Relaxed structures: amorphous Al0.5Ba0.5O1.07N0.12 on GaN

The learned potential PET-MAD made the insulator by melting and quenching. DFT then relaxed each cell, the stacks only partly.

A periodic stack with two interfaces, and hydrogen caps where the channel is cut (Al25Ba25Ga120H18N127O61), relaxed in r2SCAN:
376
Lattice="9.5674 5.5237 0 -9.5674 5.5237 0 0 0 49.7926" pbc="T T T"
Ga -1.526 2.8 0.011
Ga 3.123 5.486 0.026
Ga 4.792 2.793 0.057
N -7.933 4.635 0.521
N -1.716 4.678 0.527
N -3.126 1.823 0.646
N 0.031 1.813 0.641
N 1.554 4.537 0.612
N 0.036 7.347 0.632
N 3.165 7.349 0.642
N -3.183 7.382 0.604
Ga 4.81 8.247 0.561
N -1.577 10.097 0.567
N 4.769 4.633 0.674
N -6.31 7.35 0.71
N -4.81 4.536 0.845
Ga -7.967 4.618 2.523
Ga -1.618 4.625 2.525
Ga -1.58 10.119 2.542
Ga -3.142 1.819 2.646
Ga 0.019 1.831 2.563
Ga 3.191 1.845 2.606
Ga 1.578 4.581 2.562
Ga 4.781 4.601 2.602
Ga 3.147 7.346 2.641
Ga -3.184 7.369 2.569
Ga 0 7.36 2.568
Ga -4.785 4.632 2.721
N 0 0 3.237
N -4.784 2.762 3.237
N -1.595 2.762 3.237
N 1.595 2.762 3.237
N 4.784 2.762 3.237
N -6.378 5.524 3.237
N -3.189 5.524 3.237
N 0 5.524 3.237
N 3.189 5.524 3.237
N 6.378 5.524 3.237
N -1.595 8.286 3.237
N 1.595 8.286 3.237
Ga 0 0 5.194
Ga -4.784 2.762 5.194
Ga -1.595 2.762 5.194
Ga 1.595 2.762 5.194
Ga 4.784 2.762 5.194
Ga -6.378 5.524 5.194
Ga -3.189 5.524 5.194
Ga 0 5.524 5.194
Ga 3.189 5.524 5.194
Ga 6.378 5.524 5.194
Ga -1.595 8.286 5.194
Ga 1.595 8.286 5.194
N -3.189 1.841 5.835
N 0 1.841 5.835
N 3.189 1.841 5.835
N -7.973 4.603 5.835
N -4.784 4.603 5.835
N -1.595 4.603 5.835
N 1.595 4.603 5.835
N 4.784 4.603 5.835
N 7.973 4.603 5.835
N -3.189 7.365 5.835
N 0 7.365 5.835
N 3.189 7.365 5.835
Ga -3.189 1.841 7.792
Ga 0 1.841 7.792
Ga 3.189 1.841 7.792
Ga -7.973 4.603 7.792
Ga -4.784 4.603 7.792
Ga -1.595 4.603 7.792
Ga 1.595 4.603 7.792
Ga 4.784 4.603 7.792
Ga 7.973 4.603 7.792
Ga -3.189 7.365 7.792
Ga 0 7.365 7.792
Ga 3.189 7.365 7.792
N 0 0 8.432
N -4.784 2.762 8.432
N -1.595 2.762 8.432
N 1.595 2.762 8.432
N 4.784 2.762 8.432
N -6.378 5.524 8.432
N -3.189 5.524 8.432
N 0 5.524 8.432
N 3.189 5.524 8.432
N 6.378 5.524 8.432
N -1.595 8.286 8.432
N 1.595 8.286 8.432
Ga 0 0 10.389
Ga -4.784 2.762 10.389
Ga -1.595 2.762 10.389
Ga 1.595 2.762 10.389
Ga 4.784 2.762 10.389
Ga -6.378 5.524 10.389
Ga -3.189 5.524 10.389
Ga 0 5.524 10.389
Ga 3.189 5.524 10.389
Ga 6.378 5.524 10.389
Ga -1.595 8.286 10.389
Ga 1.595 8.286 10.389
N -3.189 1.841 11.029
N 0 1.841 11.029
N 3.189 1.841 11.029
N -7.973 4.603 11.029
N -4.784 4.603 11.029
N -1.595 4.603 11.029
N 1.595 4.603 11.029
N 4.784 4.603 11.029
N 7.973 4.603 11.029
N -3.189 7.365 11.029
N 0 7.365 11.029
N 3.189 7.365 11.029
H -3.189 1.841 12.049
H 0 1.841 12.049
H 3.189 1.841 12.049
H -7.973 4.603 12.049
H -1.595 4.603 12.049
H 4.784 4.603 12.049
H -3.189 7.365 12.049
H 0 7.365 12.049
H 3.189 7.365 12.049
H -3.189 1.841 16.009
H 0 1.841 16.009
H 3.189 1.841 16.009
H -7.973 4.603 16.009
H -1.595 4.603 16.009
H 4.784 4.603 16.009
H -3.189 7.365 16.009
H 0 7.365 16.009
H 3.189 7.365 16.009
N -3.189 1.841 17.029
N 0 1.841 17.029
N 3.189 1.841 17.029
N -7.973 4.603 17.029
N -4.784 4.603 17.029
N -1.595 4.603 17.029
N 1.595 4.603 17.029
N 4.784 4.603 17.029
N 7.973 4.603 17.029
N -3.189 7.365 17.029
N 0 7.365 17.029
N 3.189 7.365 17.029
Ga 0 0 17.669
Ga -4.784 2.762 17.669
Ga -1.595 2.762 17.669
Ga 1.595 2.762 17.669
Ga 4.784 2.762 17.669
Ga -6.378 5.524 17.669
Ga -3.189 5.524 17.669
Ga 0 5.524 17.669
Ga 3.189 5.524 17.669
Ga 6.378 5.524 17.669
Ga -1.595 8.286 17.669
Ga 1.595 8.286 17.669
N 0 0 19.626
N -4.784 2.762 19.626
N -1.595 2.762 19.626
N 1.595 2.762 19.626
N 4.784 2.762 19.626
N -6.378 5.524 19.626
N -3.189 5.524 19.626
N 0 5.524 19.626
N 3.189 5.524 19.626
N 6.378 5.524 19.626
N -1.595 8.286 19.626
N 1.595 8.286 19.626
Ga -3.189 1.841 20.266
Ga 0 1.841 20.266
Ga 3.189 1.841 20.266
Ga -7.973 4.603 20.266
Ga -4.784 4.603 20.266
Ga -1.595 4.603 20.266
Ga 1.595 4.603 20.266
Ga 4.784 4.603 20.266
Ga 7.973 4.603 20.266
Ga -3.189 7.365 20.266
Ga 0 7.365 20.266
Ga 3.189 7.365 20.266
N -3.189 1.841 22.223
N 0 1.841 22.223
N 3.189 1.841 22.223
N -7.973 4.603 22.223
N -4.784 4.603 22.223
N -1.595 4.603 22.223
N 1.595 4.603 22.223
N 4.784 4.603 22.223
N 7.973 4.603 22.223
N -3.189 7.365 22.223
N 0 7.365 22.223
N 3.189 7.365 22.223
Ga 0 0 22.863
Ga -4.784 2.762 22.863
Ga -1.595 2.762 22.863
Ga 1.595 2.762 22.863
Ga 4.784 2.762 22.863
Ga -6.378 5.524 22.863
Ga -3.189 5.524 22.863
Ga 0 5.524 22.863
Ga 3.189 5.524 22.863
Ga 6.378 5.524 22.863
Ga -1.595 8.286 22.863
Ga 1.595 8.286 22.863
N 0 0 24.82
N -4.784 2.762 24.82
N -1.595 2.762 24.82
N 1.595 2.762 24.82
N 4.784 2.762 24.82
N -6.378 5.524 24.82
N -3.189 5.524 24.82
N 0 5.524 24.82
N 3.189 5.524 24.82
N 6.378 5.524 24.82
N -1.595 8.286 24.82
N 1.595 8.286 24.82
Ga 0.003 1.891 25.449
Ga -7.938 4.59 25.405
Ga 7.936 4.59 25.418
Ga -0.007 7.362 25.434
Ga 3.184 1.849 25.538
Ga -4.78 4.602 25.47
Ga -1.601 4.609 25.47
Ga 1.607 4.612 25.51
Ga 4.78 4.607 25.5
Ga -3.2 7.358 25.468
Ga 3.192 7.356 25.475
Ga 6.382 7.362 25.484
N -0.035 7.379 27.348
N -3.178 1.843 27.423
N 0.003 1.881 27.444
N -7.947 4.618 27.359
N -4.785 4.601 27.394
N -1.597 4.618 27.4
N 4.788 4.625 27.42
N 7.955 4.609 27.388
N -3.206 7.363 27.397
N 3.171 7.38 27.413
N 3.152 1.862 27.544
N 1.611 4.643 27.477
Ga -9.558 5.527 27.564
Ga -0.016 5.564 28.004
Ga -1.62 8.28 27.991
Ga 1.569 8.294 27.997
Ga 4.778 8.275 28.007
Ga -1.639 2.807 28.113
Ga 4.795 2.789 28.116
Ga -6.367 5.509 28.126
Ga -3.189 5.535 28.078
Ga 1.576 2.839 28.24
Ga 6.371 5.542 28.173
Ga 3.222 5.555 28.176
O 1.146 8.349 29.737
O -1.421 2.903 29.926
O -6.304 5.075 29.898
O -3.366 5.354 29.878
O -0.187 5.709 29.876
O 4.876 8.216 29.897
O -1.65 8.33 29.878
O -4.509 8.409 29.902
O 3.483 5.745 29.976
O 1.257 3.091 30.073
N 6.484 5.51 30.067
Al -4.741 4.455 30.422
Al -0.149 7.467 30.526
Al -0.222 4.025 30.625
Al 4.964 6.473 30.641
Al -3.107 9.231 30.594
Ba -0.386 0.6 30.704
Ba 2.586 8.391 31.824
Ba 3.526 3.498 31.93
O -4.728 4.327 32.15
O -0.606 4.197 32.306
Ba -2.654 6.332 32.288
N 0.052 7.652 32.273
O -3.227 8.918 32.304
O 4.689 6.698 32.358
O -0.673 0.841 33.003
Ba -2.685 2.644 33.083
O -5.597 6.734 33.438
Al -5.173 5.042 33.728
Ba -1.109 9.435 33.719
Ba 0.57 5.862 33.926
Ba 1.528 1.428 34.279
O 2.658 4.02 34.386
O -6.552 4.142 34.416
O -3.603 4.988 34.486
O -1.567 6.922 35.011
Ba 3.884 6.831 35.063
Ba -4.134 7.716 35.375
O -3.443 2.248 36.043
N 0.917 8.233 35.995
Al 2.3 3.965 36.121
Al 2.17 9.591 36.062
Ba -1.688 4.623 36.33
Al -0.889 7.911 36.331
O -2.022 9.248 36.405
O 0.865 2.915 36.516
N -8.029 5.664 36.669
N 2.312 5.61 36.819
O 3.408 2.756 36.94
Ba 8.128 6.214 36.91
O 3.509 8.862 37.127
Al 1.226 6.957 37.334
Al 1.976 1.729 37.449
Al -4.269 3.082 37.356
O -0.58 6.705 37.646
O -3.573 4.591 37.858
O 4.895 7.462 38.707
O 1.739 7.567 38.934
Al 3.329 8.283 38.923
Ba 3.37 4.882 39.121
O -1.121 1.079 39.248
O 2.187 1.577 39.191
Ba 0.792 10.34 39.335
Ba -4.81 6.09 39.417
O -6.222 4.111 40.021
Ba -0.615 6.372 40.291
O 1.438 4.688 40.795
Ba 0.348 2.492 40.879
Ba 6.406 7.092 40.851
O -1.73 4.291 40.977
O 3.5 6.464 41.195
O -3.163 7.525 41.346
O 7.835 4.772 41.681
Al 2.243 5.579 42.062
Al -2.616 8.88 42.268
Ba 2.969 8.633 42.358
Al -2.005 4.238 42.676
O -8.429 4.901 42.823
O 0.991 6.685 42.768
O -3.742 3.963 43.008
Al -0.561 10.238 43.001
O -1.162 2.751 43.137
O 2.992 4.732 43.431
O -1.143 8.505 43.395
O 5.746 3.734 43.491
Ba -4.44 6.593 43.538
O 5.241 6.664 43.519
O -1.602 5.648 43.751
Al -0.365 6.947 43.847
Al 4.658 5.059 43.925
Al -4.1 2.716 44.218
O 8.553 5.674 44.424
Al -1.266 1.889 44.632
O -5.59 3.357 44.961
O -2.774 2.541 45.386
Ba -7.827 5.197 45.45
O -5.944 6.929 45.601
O 0.043 7.094 45.557
O 0.078 2.322 45.687
Ba 1.859 4.289 45.734
O 4.594 4.891 45.709
Ba -2.185 9.692 46.069
Ba -1.958 4.776 46.468
Ba 4.199 7.92 47.132
Al -5.86 7.151 47.33
Al 0.173 7.294 47.286
Al 0.152 1.863 47.388
Al 4.637 4.709 47.419
O -0.159 0.15 47.774
N 1.937 2.168 47.878
O 4.729 3.018 47.943
O 0.099 5.628 47.884
O -1.335 8.031 47.891
O 1.59 8.2 47.863
O -1.173 2.864 48.025
O 3.213 5.525 47.982
O 6.068 5.544 47.973
N -4.988 5.691 48.239
Ga -0.001 11.045 49.629
Ga 1.687 2.662 49.694
Ga -6.254 5.53 49.734
Ga -0.018 5.491 49.722
Ga -3.5 5.588 49.689
Ga -1.561 8.235 49.716
Ga 1.585 8.309 49.726
Ga 6.388 5.505 49.775

A periodic stack with two interfaces, and hydrogen caps where the channel is cut (Al25Ba25Ga120H18N127O61), relaxed in r2SCAN:
376
Lattice="9.5674 5.5237 0 -9.5674 5.5237 0 0 0 51.1916" pbc="T T T"
Ga -4.793 2.806 0.043
Ga -1.631 2.776 -0.001
Ga 0.003 5.508 0.005
Ga 3.24 5.534 0.045
Ga 1.603 8.287 0.125
Ga 6.381 5.529 0.366
N 0.004 1.856 0.546
N 3.179 1.866 0.613
N -1.599 4.603 0.643
N 4.812 4.558 0.645
N -4.789 4.651 0.64
N -3.172 7.363 0.582
N -1.57 10.135 0.633
N -7.973 4.638 0.659
N 1.619 4.628 0.689
N 0.006 7.359 0.654
N 3.213 7.385 0.674
N 6.342 7.381 0.697
Ga 0.006 1.844 2.549
Ga -3.194 7.362 2.533
Ga 3.192 1.846 2.558
Ga -3.195 1.863 2.65
Ga -7.968 4.617 2.595
Ga -4.782 4.622 2.58
Ga -1.599 4.612 2.575
Ga 1.591 4.604 2.605
Ga 4.768 4.575 2.607
Ga -0.004 7.358 2.594
Ga 3.194 7.367 2.612
Ga -1.57 10.114 2.615
N 0 0 3.237
N -4.784 2.762 3.237
N -1.595 2.762 3.237
N 1.595 2.762 3.237
N 4.784 2.762 3.237
N -6.378 5.524 3.237
N -3.189 5.524 3.237
N 0 5.524 3.237
N 3.189 5.524 3.237
N 6.378 5.524 3.237
N -1.595 8.286 3.237
N 1.595 8.286 3.237
Ga 0 0 5.194
Ga -4.784 2.762 5.194
Ga -1.595 2.762 5.194
Ga 1.595 2.762 5.194
Ga 4.784 2.762 5.194
Ga -6.378 5.524 5.194
Ga -3.189 5.524 5.194
Ga 0 5.524 5.194
Ga 3.189 5.524 5.194
Ga 6.378 5.524 5.194
Ga -1.595 8.286 5.194
Ga 1.595 8.286 5.194
N -3.189 1.841 5.834
N 0 1.841 5.834
N 3.189 1.841 5.834
N -7.973 4.603 5.834
N -4.784 4.603 5.834
N -1.595 4.603 5.834
N 1.595 4.603 5.834
N 4.784 4.603 5.834
N 7.973 4.603 5.834
N -3.189 7.365 5.834
N 0 7.365 5.834
N 3.189 7.365 5.834
Ga -3.189 1.841 7.791
Ga 0 1.841 7.791
Ga 3.189 1.841 7.791
Ga -7.973 4.603 7.791
Ga -4.784 4.603 7.791
Ga -1.595 4.603 7.791
Ga 1.595 4.603 7.791
Ga 4.784 4.603 7.791
Ga 7.973 4.603 7.791
Ga -3.189 7.365 7.791
Ga 0 7.365 7.791
Ga 3.189 7.365 7.791
N 0 0 8.432
N -4.784 2.762 8.432
N -1.595 2.762 8.432
N 1.595 2.762 8.432
N 4.784 2.762 8.432
N -6.378 5.524 8.432
N -3.189 5.524 8.432
N 0 5.524 8.432
N 3.189 5.524 8.432
N 6.378 5.524 8.432
N -1.595 8.286 8.432
N 1.595 8.286 8.432
Ga 0 0 10.389
Ga -4.784 2.762 10.389
Ga -1.595 2.762 10.389
Ga 1.595 2.762 10.389
Ga 4.784 2.762 10.389
Ga -6.378 5.524 10.389
Ga -3.189 5.524 10.389
Ga 0 5.524 10.389
Ga 3.189 5.524 10.389
Ga 6.378 5.524 10.389
Ga -1.595 8.286 10.389
Ga 1.595 8.286 10.389
N -3.189 1.841 11.029
N 0 1.841 11.029
N 3.189 1.841 11.029
N -7.973 4.603 11.029
N -4.784 4.603 11.029
N -1.595 4.603 11.029
N 1.595 4.603 11.029
N 4.784 4.603 11.029
N 7.973 4.603 11.029
N -3.189 7.365 11.029
N 0 7.365 11.029
N 3.189 7.365 11.029
H -3.189 1.841 12.049
H 0 1.841 12.049
H 3.189 1.841 12.049
H -7.973 4.603 12.049
H -1.595 4.603 12.049
H 4.784 4.603 12.049
H -3.189 7.365 12.049
H 0 7.365 12.049
H 3.189 7.365 12.049
H -3.189 1.841 16.009
H 0 1.841 16.009
H 3.189 1.841 16.009
H -7.973 4.603 16.009
H -1.595 4.603 16.009
H 4.784 4.603 16.009
H -3.189 7.365 16.009
H 0 7.365 16.009
H 3.189 7.365 16.009
N -3.189 1.841 17.029
N 0 1.841 17.029
N 3.189 1.841 17.029
N -7.973 4.603 17.029
N -4.784 4.603 17.029
N -1.595 4.603 17.029
N 1.595 4.603 17.029
N 4.784 4.603 17.029
N 7.973 4.603 17.029
N -3.189 7.365 17.029
N 0 7.365 17.029
N 3.189 7.365 17.029
Ga 0 0 17.669
Ga -4.784 2.762 17.669
Ga -1.595 2.762 17.669
Ga 1.595 2.762 17.669
Ga 4.784 2.762 17.669
Ga -6.378 5.524 17.669
Ga -3.189 5.524 17.669
Ga 0 5.524 17.669
Ga 3.189 5.524 17.669
Ga 6.378 5.524 17.669
Ga -1.595 8.286 17.669
Ga 1.595 8.286 17.669
N 0 0 19.626
N -4.784 2.762 19.626
N -1.595 2.762 19.626
N 1.595 2.762 19.626
N 4.784 2.762 19.626
N -6.378 5.524 19.626
N -3.189 5.524 19.626
N 0 5.524 19.626
N 3.189 5.524 19.626
N 6.378 5.524 19.626
N -1.595 8.286 19.626
N 1.595 8.286 19.626
Ga -3.189 1.841 20.266
Ga 0 1.841 20.266
Ga 3.189 1.841 20.266
Ga -7.973 4.603 20.266
Ga -4.784 4.603 20.266
Ga -1.595 4.603 20.266
Ga 1.595 4.603 20.266
Ga 4.784 4.603 20.266
Ga 7.973 4.603 20.266
Ga -3.189 7.365 20.266
Ga 0 7.365 20.266
Ga 3.189 7.365 20.266
N -3.189 1.841 22.223
N 0 1.841 22.223
N 3.189 1.841 22.223
N -7.973 4.603 22.223
N -4.784 4.603 22.223
N -1.595 4.603 22.223
N 1.595 4.603 22.223
N 4.784 4.603 22.223
N 7.973 4.603 22.223
N -3.189 7.365 22.223
N 0 7.365 22.223
N 3.189 7.365 22.223
Ga 0 0 22.863
Ga -4.784 2.762 22.863
Ga -1.595 2.762 22.863
Ga 1.595 2.762 22.863
Ga 4.784 2.762 22.863
Ga -6.378 5.524 22.863
Ga -3.189 5.524 22.863
Ga 0 5.524 22.863
Ga 3.189 5.524 22.863
Ga 6.378 5.524 22.863
Ga -1.595 8.286 22.863
Ga 1.595 8.286 22.863
N 0 0 24.82
N -4.784 2.762 24.82
N -1.595 2.762 24.82
N 1.595 2.762 24.82
N 4.784 2.762 24.82
N -6.378 5.524 24.82
N -3.189 5.524 24.82
N 0 5.524 24.82
N 3.189 5.524 24.82
N 6.378 5.524 24.82
N -1.595 8.286 24.82
N 1.595 8.286 24.82
Ga -3.199 1.863 25.407
Ga 1.61 4.581 25.433
Ga 4.761 4.579 25.437
Ga 0.006 7.39 25.448
Ga -1.573 10.114 25.448
Ga 0.014 1.837 25.501
Ga 3.188 1.855 25.543
Ga -7.959 4.602 25.478
Ga -4.787 4.611 25.467
Ga -1.618 4.59 25.466
Ga -3.201 7.363 25.534
Ga 3.183 7.375 25.453
N 6.322 7.366 27.344
N 0.015 1.797 27.43
N -4.773 4.604 27.385
N 1.602 4.582 27.377
N 4.751 4.58 27.39
N 0.015 7.381 27.425
N 3.168 7.384 27.371
N -1.61 10.094 27.43
N 1.626 10.104 27.407
N 3.183 1.892 27.502
N -1.591 4.562 27.474
N -3.199 7.337 27.499
Ga 0.019 5.515 27.709
Ga 6.345 5.514 27.659
Ga 3.172 5.537 27.995
Ga 4.752 8.297 28.004
Ga -1.605 2.65 28.101
Ga -3.211 5.488 28.147
Ga -6.37 5.553 28.072
Ga 1.623 8.294 28.108
Ga 0.038 11.014 28.084
Ga 1.554 2.767 28.246
Ga -1.619 8.242 28.158
Ga 4.788 2.776 28.295
O -1.904 2.256 29.799
O 3.122 5.799 29.764
O 0.099 10.548 29.826
O -6.168 5.513 29.865
O -1.321 8.11 29.947
O 4.447 8.405 29.857
O 1.3 3.089 29.994
O 5 3.129 30.044
O -3.318 5.169 29.962
O 1.631 8.165 30.056
Al -4.876 4.539 30.538
Al 3.201 7.329 30.589
Al 0.063 8.936 30.645
Ba 7.383 5.695 31.091
Ba -0.972 4.063 31.215
Ba 3.116 3.996 31.573
Ba -7.761 5.737 31.95
Ba -3.137 7.163 31.901
O -5.164 4.652 32.246
O 3.69 6.832 32.15
O -0.177 9.585 32.227
O -1.245 1.998 32.736
O -0.793 6.827 33.093
O -2.692 4.83 33.339
O 6.417 5.666 33.456
Al 4.715 6.355 33.528
O 1.618 2.025 33.614
Al -4.267 4.196 33.706
O -0.032 4.248 33.931
Al -0.006 2.503 33.961
Al -2.44 1.675 34.081
O 3.696 5.089 34.131
Al -1.282 5.505 34.113
N -4.153 2.399 34.291
O -3.591 7.91 34.342
Ba -1.4 8.974 34.397
Ba 1.583 6.228 34.867
Ba 3.549 2.878 35.203
O -1.115 1.902 35.263
O -4.895 4.723 35.293
Al -5.104 3.007 35.832
O -1.216 5.961 35.809
O 2.775 8.121 35.931
Ba -3.567 6.42 36.643
O 1.75 4.394 36.9
Ba -0.729 3.794 37.153
O 5.166 8.017 37.368
O 4.072 2.801 37.81
Al 2.739 3.901 38.28
Ba 2.481 7.634 38.338
O -2.965 4.785 38.591
Ba 5.894 5.389 38.847
Al -3.839 3.264 38.863
O 3.392 5.364 39.089
Ba -6.321 6.31 39.461
O 1.802 3.108 39.603
O -5.399 3.665 39.688
O -8.636 5.402 39.775
N -2.885 2.114 39.927
Ba -0.316 1.916 40.833
O 1.76 8.235 40.966
Al 1.256 9.979 41.188
Ba 2.357 4.899 41.322
Al 3.486 8.801 41.287
Ba -2.626 4.836 41.356
Al 6.116 7.038 41.62
N 6.308 5.166 41.661
N -6.66 4.938 41.931
O -0.082 4.814 42.003
O 4.412 7.527 42.051
Al -1.878 9.828 42.319
O -0.154 10.108 42.275
O -2.453 2.436 42.778
Ba 0.314 7.089 43.101
Al -5.707 5.688 43.339
N -3.932 6.139 43.343
O -2.032 8.406 43.287
Ba 4.79 3.585 43.764
O -6.632 7.112 44.041
Al -2.679 7.046 44.313
Ba -0.98 3.678 44.38
O -6.021 4.517 44.652
Ba 1.125 10.27 44.712
Ba 4.867 7.819 44.77
O -1.271 6.157 44.864
O 1.77 4.02 44.968
O 2.043 7.089 45.067
Al 1.987 2.301 45.317
O 0.372 1.586 45.381
N 4.393 5.313 45.587
Al 2.612 5.416 45.63
O -3.368 7.837 45.771
Ba -4.77 5.718 46.37
Al 1.81 7.633 46.734
O 2.649 1.853 46.937
O -2.911 3.651 46.934
O 0.336 8.574 47.078
O 3.073 8.783 47.137
O 1.724 5.835 47.222
Ba 5.687 4.273 47.493
Ba -1.44 6.408 47.479
Ba -0.235 1.915 47.802
Al 3.127 1.902 48.623
Al -3.215 3.599 48.639
Al 0.124 9.147 48.728
Al -6.402 3.782 48.762
Al 1.799 4.961 48.779
N -4.857 8.059 49.122
O -6.502 5.563 49.238
O 1.775 3.035 49.259
O -3.058 5.229 49.289
O -1.298 8.348 49.343
O -0.034 10.829 49.251
O -2.063 2.533 49.437
O -4.858 3.121 49.373
O 0.211 5.333 49.396
O 3.275 5.52 49.447
O 1.685 8.582 49.473
Ga -4.757 8.245 50.934
Ga -9.551 5.524 51.106
Ga -3.182 5.536 51.079
Ga -1.589 8.266 51.143
Ga 1.62 2.835 51.184
Ga -6.381 5.569 51.181
